Relaxed structures: P3221 SiO2(01-11) on Fd-3m C(111)

2 cells of SiO2(01-11) on 12 of C(111), with [2-1-10] along [10-1]; the film is strained by +3.3% and −4.4% in the plane and −0.6% along its normal. The learned potential PET-MAD placed the film on the substrate, for up to three pairs of terminations. DFT then relaxed up to 6 Å on each side of the interface, with the rest of the substrate held and the rest of the film rigid, and the same atoms of each slab alone.

The interface (168 C, 12 H, 72 O and 36 Si atoms), relaxed in r2SCAN+rVV10:
288
Lattice="-5.0329 0 0 0 -13.0759 0 0 0 48" pbc="T T F"
H -3.773 -12.35 6.916
H -1.257 -12.35 6.916
H -5.031 -10.171 6.916
H -2.515 -10.171 6.916
H -3.773 -7.991 6.916
H -1.257 -7.991 6.916
H -5.031 -5.812 6.916
H -2.515 -5.812 6.916
H -3.773 -3.632 6.916
H -1.257 -3.632 6.916
H -5.031 -1.453 6.916
H -2.515 -1.453 6.916
C -3.774 -12.35 8.016
C -1.258 -12.35 8.016
C -2.516 -10.171 8.016
C 0 -10.171 8.016
C -3.774 -7.991 8.016
C -1.258 -7.991 8.016
C -2.516 -5.812 8.016
C 0 -5.812 8.016
C -3.774 -3.633 8.016
C -1.258 -3.633 8.016
C -2.516 -1.453 8.016
C 0 -1.453 8.016
C -5.032 -11.624 8.5
C -2.516 -11.624 8.5
C -3.774 -9.444 8.5
C -1.258 -9.444 8.5
C -5.032 -7.265 8.5
C -2.516 -7.265 8.5
C -3.774 -5.086 8.5
C -1.258 -5.086 8.5
C -5.032 -2.906 8.5
C -2.516 -2.906 8.5
C -3.774 -0.727 8.5
C -1.258 -0.727 8.5
C -2.516 -11.623 10.042
C 0 -11.623 10.042
C -3.775 -9.444 10.042
C -1.258 -9.444 10.042
C -2.516 -7.265 10.042
C 0 -7.265 10.042
C -3.775 -5.085 10.042
C -1.258 -5.085 10.042
C -2.516 -2.906 10.042
C 0 -2.906 10.042
C -3.775 -0.727 10.042
C -1.258 -0.727 10.042
C -3.774 -10.897 10.555
C -1.258 -10.897 10.555
C -2.516 -8.718 10.555
C 0 -8.718 10.555
C -3.774 -6.538 10.555
C -1.258 -6.538 10.555
C -2.516 -4.359 10.555
C 0 -4.359 10.555
C -3.774 -2.18 10.555
C -1.258 -2.18 10.555
C -2.516 0 10.555
C 0 0 10.555
C -3.775 -10.897 12.092
C -1.258 -10.897 12.092
C -2.517 -8.717 12.092
C 0 -8.717 12.092
C -3.775 -6.538 12.092
C -1.258 -6.538 12.092
C -2.517 -4.359 12.092
C 0 -4.359 12.092
C -3.775 -2.179 12.092
C -1.258 -2.179 12.092
C -2.517 0 12.092
C 0 0 12.092
C -3.775 -12.349 12.606
C -1.258 -12.349 12.606
C -2.517 -10.17 12.606
C 0 -10.17 12.606
C -3.775 -7.991 12.606
C -1.258 -7.991 12.606
C -2.517 -5.812 12.606
C 0 -5.812 12.606
C -3.775 -3.632 12.606
C -1.258 -3.632 12.606
C -2.517 -1.453 12.606
C 0 -1.453 12.606
C -3.775 -12.349 14.147
C -1.258 -12.349 14.147
C -2.517 -10.17 14.147
C 0 -10.17 14.147
C -3.775 -7.991 14.147
C -1.258 -7.991 14.147
C -2.517 -5.812 14.147
C 0 -5.812 14.147
C -3.775 -3.632 14.147
C -1.258 -3.632 14.147
C -2.517 -1.453 14.147
C 0 -1.453 14.147
C -2.517 -11.623 14.661
C 0 -11.623 14.661
C -3.775 -9.444 14.661
C -1.258 -9.444 14.661
C -2.517 -7.264 14.661
C 0 -7.264 14.661
C -3.775 -5.085 14.661
C -1.258 -5.085 14.661
C -2.517 -2.906 14.661
C 0 -2.906 14.661
C -3.775 -0.726 14.661
C -1.258 -0.726 14.661
C -2.517 -11.623 16.201
C 0 -11.623 16.201
C -3.775 -9.444 16.201
C -1.258 -9.444 16.201
C -2.517 -7.264 16.201
C 0 -7.264 16.201
C -3.775 -5.085 16.201
C -1.258 -5.085 16.201
C -2.517 -2.906 16.201
C 0 -2.906 16.201
C -3.775 -0.726 16.201
C -1.258 -0.726 16.201
C -3.775 -10.897 16.715
C -1.258 -10.897 16.715
C -2.517 -8.717 16.715
C 0 -8.717 16.715
C -3.775 -6.538 16.715
C -1.258 -6.538 16.715
C -2.517 -4.359 16.715
C 0 -4.359 16.715
C -3.775 -2.179 16.715
C -1.258 -2.179 16.715
C -2.517 0 16.715
C 0 0 16.715
C -2.513 -13.067 18.265
C -0.002 -13.072 18.271
C -3.78 -10.891 18.265
C -1.266 -10.897 18.267
C -2.519 -8.727 18.267
C -0.008 -8.724 18.27
C -3.777 -6.539 18.257
C -1.263 -6.541 18.253
C -5.025 -4.362 18.265
C -2.504 -4.353 18.263
C -3.771 -2.18 18.27
C -1.25 -2.183 18.27
C -3.775 -8 18.735
C -2.519 -5.806 18.735
C -2.513 -1.448 18.735
C -3.775 -12.342 18.757
C -1.26 -12.339 18.788
C -2.518 -10.177 18.781
C -0.02 -10.176 18.782
C -1.267 -7.991 18.751
C -0.009 -5.814 18.752
C -3.762 -3.636 18.759
C -1.231 -3.634 18.787
C 0 -1.45 18.764
C -3.759 -12.361 20.298
C -2.553 -5.821 20.289
C -1.276 -12.35 20.418
C -2.542 -10.177 20.372
C -0.012 -10.16 20.366
C -3.793 -7.999 20.443
C -1.28 -7.978 20.396
C -0.005 -5.819 20.371
C -3.744 -3.648 20.391
C -1.237 -3.635 20.389
C -5.017 -1.454 20.427
C -2.511 -1.462 20.423
C -2.543 -7.259 20.636
C -3.792 -9.445 20.699
C -0.02 -7.266 20.668
C -3.792 -5.09 20.692
C -2.496 -2.911 20.659
C -3.767 -0.728 20.671
C -1.251 -0.737 20.679
C -1.308 -5.112 20.848
C -4.996 -11.638 20.863
C -2.565 -11.628 20.902
C -1.287 -9.441 20.907
C -4.975 -2.919 20.949
O -4.833 -11.641 22.246
O -1.546 -5.151 22.215
Si -1.448 -9.343 22.828
Si -4.527 -2.783 22.875
Si -3.268 -11.743 22.961
O -4.543 -6.529 23.143
O -2.473 -0.082 23.057
O -2.464 -8.083 23.186
O -2.952 -2.554 23.235
O -0.42 -1.567 23.355
O -2.238 -10.561 23.478
O -5.013 -9.061 23.456
Si -0.607 -5.418 23.498
Si -3.959 -7.883 23.797
O -4.864 -4.054 23.806
Si -1.967 -1.373 23.798
O -4.046 -11.899 24.479
O -1.569 -5.771 24.733
O -4.007 -7.608 25.383
O -1.93 -1.314 25.413
Si -4.16 -11.874 26.053
O -2.225 -9.181 26.33
Si -1.644 -5.422 26.315
O -4.827 -2.64 26.308
O -0.149 -10.7 26.546
O -2.69 -4.2 26.528
Si -0.797 -1.398 26.573
Si -3.152 -7.934 26.701
O -4.859 -0.13 26.673
O -2.703 -11.691 26.793
O -0.153 -5.137 26.855
Si -1.652 -10.488 27.074
O -2.199 -6.698 27.113
Si -4.182 -3.888 27.076
O -4.129 -8.184 27.954
O -1.612 -1.646 27.954
O -1.615 -10.142 28.671
O -4.131 -3.604 28.671
Si -4.162 -7.888 29.544
Si -1.645 -1.35 29.544
O -4.758 -11.652 29.619
O -2.242 -5.114 29.619
O -0.156 -6.668 29.826
O -2.672 -0.13 29.826
Si -0.689 -10.41 29.962
Si -3.206 -3.872 29.962
O -2.671 -7.616 30.103
O -0.154 -1.078 30.103
O -4.753 -9.171 30.305
O -2.236 -2.634 30.305
Si -4.163 -12.931 30.384
Si -1.646 -6.394 30.384
O -1.612 -10.674 31.256
O -4.129 -4.136 31.256
O -4.131 -12.632 31.974
O -1.615 -6.094 31.974
Si -1.645 -10.377 32.846
Si -4.162 -3.839 32.846
O -4.758 -7.604 32.922
O -2.242 -1.066 32.922
O -2.672 -9.158 33.129
O -0.156 -2.62 33.129
Si -3.206 -12.899 33.265
Si -0.689 -6.361 33.265
O -0.154 -10.105 33.405
O -2.671 -3.567 33.405
O -2.236 -11.661 33.607
O -4.753 -5.123 33.607
Si -4.163 -8.883 33.687
Si -1.646 -2.345 33.687
O -1.612 -6.625 34.559
O -4.129 -0.087 34.559
O -4.131 -8.583 35.276
O -1.615 -2.045 35.276
Si -4.191 -12.824 36.128
O -2.15 -10.026 36.066
Si -1.675 -6.286 36.128
O -4.666 -3.488 36.066
O -0.258 -11.697 36.316
O -2.774 -5.159 36.316
Si -3.214 -8.932 36.536
Si -0.698 -2.394 36.536
O -2.737 -12.511 36.712
O -0.221 -5.973 36.712
Si -1.675 -11.292 36.967
Si -4.192 -4.754 36.967
O -2.257 -7.603 37.09
O -4.773 -1.065 37.09
O -4.132 -9.408 37.733
O -1.616 -2.87 37.733
O -1.636 -10.85 38.488
O -4.153 -4.312 38.488
Si -1.899 -7.345 38.975
Si -4.415 -0.807 38.975
O -4.704 -12.349 39.053
O -0.381 -7.719 39.132
O -2.188 -5.811 39.053
O -2.897 -1.181 39.132
Si -4.355 -8.933 39.291
Si -1.839 -2.395 39.291
O -2.91 -8.332 39.698
O -0.393 -1.794 39.698
Si -0.802 -11.384 39.855
Si -3.319 -4.846 39.855
O -4.892 -10.083 40.225
O -2.375 -3.545 40.225
O -1.647 -12.072 40.933
O -4.163 -5.534 40.933

The strained slab of P3221 SiO2(01-11) alone (72 O and 36 Si atoms), relaxed in r2SCAN+rVV10:
108
Lattice="-5.0329 0 0 0 -13.0759 0 0 0 32" pbc="T T F"
O -2.847 -10.679 6.784
O -1.512 -4.4 6.761
O -5.006 -6.624 7.451
O -2.39 -0.1 7.485
O -0.441 -9.15 7.631
Si -1.978 -9.607 7.744
O -2.94 -8.323 7.85
Si -0.87 -5.299 7.811
Si -2.926 -11.754 8.027
O -0.493 -1.878 8.017
Si -4.492 -7.945 8.158
Si -1.965 -1.351 8.378
O -3.058 -2.504 8.453
Si -4.55 -2.919 8.718
O -4.754 -4.459 8.761
O -1.939 -10.79 8.925
O -4.191 -12.052 9.033
O -1.839 -5.776 9.099
O -4.512 -7.804 9.798
O -1.858 -0.843 9.925
Si -1.947 -5.396 10.628
O -4.995 -2.609 10.583
Si -4.29 -11.861 10.661
O -2.398 -9.06 10.799
O -2.947 -4.117 10.928
Si -3.495 -7.908 11.046
O -0.293 -10.695 11.053
Si -0.894 -1.261 11.118
O -2.842 -11.62 11.317
O -2.653 -6.587 11.427
O -0.521 -5.061 11.356
O -4.812 -0.156 11.382
Si -1.816 -10.378 11.505
Si -4.424 -3.948 11.534
O -4.329 -8.16 12.39
O -1.812 -1.622 12.39
O -1.815 -10.118 13.107
O -4.331 -3.58 13.107
Si -4.361 -7.864 13.98
Si -1.845 -1.326 13.98
O -4.958 -11.628 14.055
O -2.442 -5.09 14.055
O -0.356 -6.644 14.262
O -2.872 -0.106 14.262
Si -0.889 -10.386 14.399
Si -3.405 -3.848 14.399
O -2.87 -7.592 14.539
O -0.354 -1.054 14.539
O -4.952 -9.147 14.741
O -2.436 -2.609 14.741
Si -4.363 -12.907 14.82
Si -1.846 -6.369 14.82
O -1.812 -10.649 15.692
O -4.329 -4.111 15.692
O -4.331 -12.608 16.41
O -1.815 -6.07 16.41
Si -1.845 -10.353 17.283
Si -4.361 -3.815 17.283
O -4.958 -7.579 17.358
O -2.442 -1.041 17.358
O -2.872 -9.134 17.564
O -0.356 -2.596 17.564
Si -3.405 -12.875 17.701
Si -0.889 -6.337 17.701
O -0.354 -10.081 17.841
O -2.87 -3.543 17.841
O -2.436 -11.637 18.043
O -4.952 -5.099 18.043
Si -4.363 -8.859 18.123
Si -1.846 -2.321 18.123
O -1.812 -6.601 18.995
O -4.329 -0.063 18.995
O -4.331 -8.559 19.713
O -1.815 -2.021 19.713
O -2.349 -10.002 20.502
O -4.866 -3.464 20.502
Si -4.391 -12.8 20.564
Si -1.875 -6.262 20.564
O -0.457 -11.673 20.752
O -2.974 -5.135 20.752
Si -3.414 -8.908 20.972
Si -0.897 -2.369 20.972
O -2.937 -12.486 21.148
O -0.421 -5.948 21.148
Si -1.875 -11.267 21.403
Si -4.391 -4.729 21.403
O -2.456 -7.578 21.526
O -4.973 -1.04 21.526
O -4.332 -9.384 22.169
O -1.815 -2.846 22.169
O -1.836 -10.826 22.924
O -4.353 -4.288 22.924
Si -2.098 -7.32 23.411
Si -4.615 -0.782 23.411
O -4.904 -12.325 23.489
O -2.387 -5.787 23.489
O -0.581 -7.695 23.568
O -3.097 -1.157 23.568
Si -4.555 -8.909 23.727
Si -2.038 -2.371 23.727
O -3.109 -8.308 24.134
O -0.593 -1.77 24.134
Si -1.002 -11.36 24.291
Si -3.519 -4.822 24.291
O -0.058 -10.059 24.661
O -2.575 -3.521 24.661
O -1.846 -12.047 25.369
O -4.363 -5.51 25.369
